Relaxed crystal structures

Tl2OsF6 (C2/m), relaxed in r2SCAN:
{"group": "C2/m", "cell": {"a": 10.196, "b": 6.142, "c": 4.732, "beta": 90.56}, "sites": [["Tl", "4i", 0.3387, 0, 0.2919], ["Os", "2a", 0, 0, 0], ["F", "4i", 0.149, 0, 0.7591], ["F", "8j", 0.0841, 0.2409, 0.2118]]}

TlOsF6 (R-3), relaxed in r2SCAN:
{"group": "R-3", "cell": {"a": 7.58, "c": 7.642}, "sites": [["Os", "3a", 0, 0, 0], ["Tl", "3b", 0, 0, 0.5], ["F", "18f", 0.1676, 0.223, 0.1463]]}

Cs2TlCuF6 (Fm-3m), relaxed in r2SCAN:
{"group": "Fm-3m", "cell": {"a": 9.024}, "sites": [["Cs", "8c", 0.25, 0.25, 0.25], ["Tl", "4b", 0.5, 0.5, 0.5], ["Cu", "4a", 0, 0, 0], ["F", "24e", 0.2129, 0, 0]]}

Tl2AgCoF6 (Fm-3m), relaxed in r2SCAN:
{"group": "Fm-3m", "cell": {"a": 8.46}, "sites": [["Tl", "8c", 0.25, 0.25, 0.25], ["Ag", "4a", 0, 0, 0], ["Co", "4b", 0.5, 0.5, 0.5], ["F", "24e", 0.2808, 0, 0]]}

K2NaCoF6 (Fm-3m), relaxed in r2SCAN:
{"group": "Fm-3m", "cell": {"a": 8.105}, "sites": [["K", "8c", 0.25, 0.25, 0.25], ["Na", "4a", 0, 0, 0], ["Co", "4b", 0.5, 0.5, 0.5], ["F", "24e", 0.2727, 0, 0]]}

Tl2AgCuF6 (Fm-3m), relaxed in HSE06:
{"group": "Fm-3m", "cell": {"a": 8.635}, "sites": [["Tl", "8c", 0.25, 0.25, 0.25], ["Ag", "4b", 0.5, 0.5, 0.5], ["Cu", "4a", 0, 0, 0], ["F", "24e", 0.2203, 0, 0]]}

LiTlPdF6 (P312), relaxed in r2SCAN:
{"group": "P312", "cell": {"a": 5.288, "c": 4.815}, "sites": [["Tl", "1a", 0, 0, 0], ["Li", "1d", "1/3", "2/3", 0.5], ["Pd", "1f", "2/3", "1/3", 0.5], ["F", "6l", 0.328, 0.981, 0.262]]}
